Relaxed structures: Fddd TiSi2(111) on P42/mnm ZnSb2O6(100)

4 cells of TiSi2(111) on 2 of ZnSb2O6(100), with [10-1] along [010]; the film is strained by +0.9% and −4.4% in the plane and +1.4% along its normal. The learned potential PET-MAD placed the film on the substrate, for up to three pairs of terminations. DFT then relaxed up to 6 Å on each side of the interface, with the rest of the substrate held and the rest of the film rigid, and the same atoms of each slab alone.

The interface (96 O, 32 Sb, 64 Si, 32 Ti and 16 Zn atoms), relaxed in r2SCAN+rVV10:
240
Lattice="4.6675 0 0 0 18.598 0 0 0 48" pbc="T T F"
O 2.943 2.947 7.047
O 2.948 6.352 7.048
O 2.943 12.246 7.047
O 2.948 15.651 7.048
O 3.112 0 7.209
O 3.112 9.299 7.209
Zn 2.572 4.65 7.886
Zn 2.572 13.949 7.886
Sb 2.387 1.566 8.196
Sb 2.388 7.731 8.196
Sb 2.387 10.865 8.196
Sb 2.388 17.03 8.196
O 1.287 0 8.912
O 1.287 9.299 8.912
O 1.242 3.003 8.99
O 1.242 6.295 8.988
O 1.242 12.302 8.99
O 1.242 15.594 8.988
O 3.711 4.65 9.614
O 3.711 13.949 9.614
O 3.666 1.577 9.66
O 3.665 7.724 9.661
O 3.666 10.876 9.66
O 3.665 17.023 9.661
Zn 0.031 0.002 10.549
Sb 4.65 3.098 10.495
Sb 4.65 6.203 10.494
Zn 0.031 9.3 10.549
Sb 4.65 12.397 10.495
Sb 4.65 15.502 10.494
O 0.945 1.612 11.417
O 0.886 4.651 11.367
O 0.945 7.689 11.417
O 0.945 10.911 11.417
O 0.886 13.95 11.367
O 0.945 16.988 11.417
O 3.271 3.051 11.929
O 3.272 6.248 11.93
O 3.271 12.35 11.929
O 3.272 15.547 11.93
O 3.228 0.001 11.973
O 3.228 9.3 11.973
Sb 2.334 1.559 12.847
Zn 2.334 4.65 12.847
Sb 2.334 7.74 12.847
Sb 2.334 10.858 12.847
Zn 2.334 13.948 12.847
Sb 2.334 17.039 12.847
O 1.449 0 13.732
O 1.449 9.299 13.732
O 1.404 3.04 13.777
O 1.404 6.259 13.777
O 1.404 12.339 13.777
O 1.404 15.558 13.777
O 3.737 1.609 14.251
O 3.783 4.65 14.296
O 3.737 7.689 14.251
O 3.737 10.909 14.251
O 3.783 13.948 14.296
O 3.737 16.988 14.251
Zn 0 0 15.181
Sb 0 3.091 15.181
Sb 0 6.208 15.181
Zn 0 9.299 15.181
Sb 0 12.39 15.181
Sb 0 15.507 15.181
O 0.93 1.609 16.111
O 0.885 4.65 16.065
O 0.93 7.689 16.111
O 0.93 10.909 16.111
O 0.885 13.948 16.065
O 0.93 16.988 16.111
O 3.218 0 16.63
O 3.264 3.04 16.584
O 3.264 6.259 16.584
O 3.218 9.299 16.63
O 3.264 12.339 16.584
O 3.264 15.558 16.584
Sb 2.334 1.559 17.515
Zn 2.334 4.65 17.515
Sb 2.334 7.74 17.515
Sb 2.334 10.858 17.515
Zn 2.334 13.948 17.515
Sb 2.334 17.039 17.515
O 1.449 0 18.399
O 1.404 3.04 18.445
O 1.404 6.259 18.445
O 1.449 9.299 18.399
O 1.404 12.339 18.445
O 1.404 15.558 18.445
O 3.737 1.609 18.918
O 3.737 7.689 18.918
O 3.737 10.909 18.918
O 3.737 16.988 18.918
O 3.783 4.65 18.964
O 3.783 13.948 18.964
Zn 0 0 19.848
Sb 0 3.091 19.848
Sb 0 6.208 19.848
Zn 0 9.299 19.848
Sb 0 12.39 19.848
Sb 0 15.507 19.848
O 0.895 4.645 20.739
O 0.955 7.691 20.739
O 0.926 1.616 20.784
O 0.921 10.928 20.798
O 0.882 13.96 20.754
O 0.916 16.991 20.779
O 3.248 0.033 21.328
O 3.281 3.07 21.292
O 3.317 6.284 21.296
O 3.243 9.323 21.268
O 3.254 12.325 21.267
O 3.281 15.57 21.291
Sb 2.341 7.786 22.145
Sb 2.32 17.055 22.143
Sb 2.317 1.604 22.178
Zn 2.352 4.692 22.21
Sb 2.32 10.839 22.196
Zn 2.331 13.923 22.194
O 1.425 0.003 22.994
O 1.448 9.281 23.042
O 1.448 6.314 23.09
O 1.378 3.045 23.16
O 1.445 12.318 23.212
O 1.443 15.614 23.217
O 3.905 13.872 23.5
O 3.711 10.852 23.633
O 3.689 17.069 23.632
O 3.626 1.65 23.673
O 3.842 4.767 23.698
O 3.727 7.816 23.659
Zn 4.578 0.031 24.228
Sb 0.015 6.339 24.521
Sb 4.533 15.474 24.486
Sb 0.006 3.082 24.631
Sb 0.023 12.264 24.593
Zn 4.021 9.33 24.952
O 0.951 1.075 25.416
O 1.049 10.51 25.361
O 1.856 13.939 26.023
O 1.31 16.501 25.995
O 3.012 6.607 26.105
O 2.209 4.083 26.192
Si 2.255 10.147 26.447
Si 2.49 15.441 26.505
Si 1.825 5.609 26.671
Si 1.583 0.941 26.916
Si 0.856 8.639 27.746
Si 2.001 13.269 27.651
Si 3.262 18.02 27.729
Ti 3.183 7.755 27.756
Ti 4.297 12.275 27.918
Ti 0.898 17.149 27.885
Ti 2.132 3.192 27.959
Si 4.48 3.956 28.036
Ti 4.417 1.478 28.839
Ti 0.846 6.146 28.892
Ti 1.992 10.83 28.885
Ti 3.154 15.476 28.86
Si 0.798 14.731 29.143
Si 3.154 5.495 29.25
Si 4.3 10.042 29.268
Si 2.076 0.776 29.409
Si 1.992 8.328 30.069
Si 3.151 12.953 30.11
Si 4.317 17.616 30.13
Si 0.899 3.628 30.206
Si 3.21 2.99 30.5
Si 4.315 7.669 30.484
Si 0.781 12.289 30.481
Si 1.972 16.964 30.488
Si 0.776 1.274 31.419
Si 1.936 5.911 31.379
Si 3.089 10.573 31.387
Si 4.255 15.209 31.364
Ti 4.273 5.179 31.734
Ti 0.749 9.809 31.725
Ti 1.91 14.468 31.696
Ti 3.108 0.511 31.76
Ti 1.882 3.434 32.629
Ti 3.049 8.084 32.629
Ti 4.215 12.733 32.629
Ti 0.715 17.383 32.629
Si 4.219 2.708 32.993
Si 0.718 7.357 32.993
Si 1.885 12.007 32.993
Si 3.052 16.657 32.993
Si 1.863 0.936 33.896
Si 3.03 5.585 33.896
Si 4.197 10.235 33.896
Si 0.696 14.884 33.896
Si 4.186 0.309 34.231
Si 0.685 4.958 34.231
Si 1.852 9.608 34.231
Si 3.019 14.257 34.231
Si 2.997 3.179 35.125
Si 4.164 7.829 35.125
Si 0.663 12.478 35.125
Si 1.83 17.128 35.125
Ti 0.662 2.46 35.497
Ti 1.829 7.109 35.497
Ti 2.996 11.759 35.497
Ti 4.163 16.409 35.497
Ti 2.951 0.712 36.369
Ti 4.118 5.361 36.369
Ti 0.617 10.011 36.369
Ti 1.784 14.66 36.369
Si 1.802 4.596 36.727
Si 2.969 9.246 36.727
Si 4.136 13.895 36.727
Si 0.635 18.545 36.727
Si 4.075 2.895 37.654
Si 0.574 7.544 37.654
Si 1.741 12.194 37.654
Si 2.908 16.843 37.654
Si 1.737 2.225 37.998
Si 2.904 6.875 37.998
Si 4.071 11.524 37.998
Si 0.57 16.174 37.998
Si 4.04 0.515 38.694
Si 0.539 5.165 38.694
Si 1.706 9.815 38.694
Si 2.873 14.464 38.694
Ti 2.86 4.384 39.345
Ti 4.027 9.034 39.345
Ti 0.526 13.683 39.345
Ti 1.693 18.333 39.345
Ti 0.432 2.62 40.099
Ti 1.599 7.27 40.099
Ti 2.766 11.919 40.099
Ti 3.933 16.569 40.099
Si 2.728 2.021 40.519
Si 3.895 6.67 40.519
Si 0.394 11.32 40.519
Si 1.561 15.969 40.519
Si 4.231 0.287 41.031
Si 0.73 4.936 41.031
Si 1.897 9.586 41.031
Si 3.064 14.235 41.031

The strained slab of Fddd TiSi2(111) alone (64 Si and 32 Ti atoms), relaxed in r2SCAN+rVV10:
96
Lattice="4.6675 0 0 0 18.598 0 0 0 28" pbc="T T F"
Si 1.787 0.987 6.968
Si 2.954 5.636 6.968
Si 4.121 10.286 6.968
Si 0.62 14.935 6.968
Si 4.461 3.938 7.578
Si 0.961 8.587 7.578
Si 2.128 13.237 7.578
Si 3.294 17.886 7.578
Ti 2.088 3.289 7.944
Ti 3.255 7.939 7.944
Ti 4.422 12.588 7.944
Ti 0.922 17.238 7.944
Ti 4.338 1.541 8.685
Ti 0.838 6.191 8.685
Ti 2.004 10.84 8.685
Ti 3.171 15.49 8.685
Si 2.001 0.801 9.325
Si 3.168 5.451 9.325
Si 4.335 10.1 9.325
Si 0.834 14.75 9.325
Si 0.797 3.698 10.057
Si 1.964 8.348 10.057
Si 3.131 12.997 10.057
Si 4.298 17.647 10.057
Si 3.139 3.042 10.402
Si 4.306 7.691 10.402
Si 0.806 12.341 10.402
Si 1.972 16.99 10.402
Si 0.734 1.312 11.336
Si 1.901 5.962 11.336
Si 3.068 10.611 11.336
Si 4.235 15.261 11.336
Ti 3.073 0.54 11.679
Ti 4.24 5.19 11.679
Ti 0.74 9.84 11.679
Ti 1.907 14.489 11.679
Ti 1.864 3.474 12.568
Ti 3.031 8.123 12.568
Ti 4.198 12.773 12.568
Ti 0.697 17.423 12.568
Si 4.201 2.748 12.932
Si 0.7 7.397 12.932
Si 1.867 12.047 12.932
Si 3.034 16.696 12.932
Si 1.845 0.976 13.835
Si 3.012 5.625 13.835
Si 4.179 10.275 13.835
Si 0.678 14.924 13.835
Si 4.168 0.349 14.17
Si 0.667 4.998 14.17
Si 1.834 9.648 14.17
Si 3.001 14.297 14.17
Si 2.979 3.219 15.064
Si 4.146 7.869 15.064
Si 0.646 12.518 15.064
Si 1.812 17.168 15.064
Ti 0.644 2.5 15.436
Ti 1.811 7.149 15.436
Ti 2.978 11.799 15.436
Ti 4.145 16.448 15.436
Ti 2.933 0.751 16.308
Ti 4.1 5.401 16.308
Ti 0.6 10.05 16.308
Ti 1.766 14.7 16.308
Si 1.784 4.636 16.665
Si 2.951 9.286 16.665
Si 4.118 13.935 16.665
Si 0.618 18.585 16.665
Si 4.057 2.935 17.593
Si 0.556 7.584 17.593
Si 1.723 12.234 17.593
Si 2.89 16.883 17.593
Si 1.719 2.265 17.937
Si 2.886 6.914 17.937
Si 4.053 11.564 17.937
Si 0.552 16.213 17.937
Si 4.022 0.555 18.633
Si 0.521 5.205 18.633
Si 1.688 9.854 18.633
Si 2.855 14.504 18.633
Ti 2.842 4.424 19.284
Ti 4.009 9.073 19.284
Ti 0.508 13.723 19.284
Ti 1.675 18.372 19.284
Ti 0.415 2.66 20.037
Ti 1.582 7.309 20.037
Ti 2.749 11.959 20.037
Ti 3.916 16.608 20.037
Si 2.711 2.061 20.458
Si 3.877 6.71 20.458
Si 0.377 11.36 20.458
Si 1.544 16.009 20.458
Si 4.213 0.327 20.97
Si 0.713 4.976 20.97
Si 1.879 9.626 20.97
Si 3.046 14.275 20.97
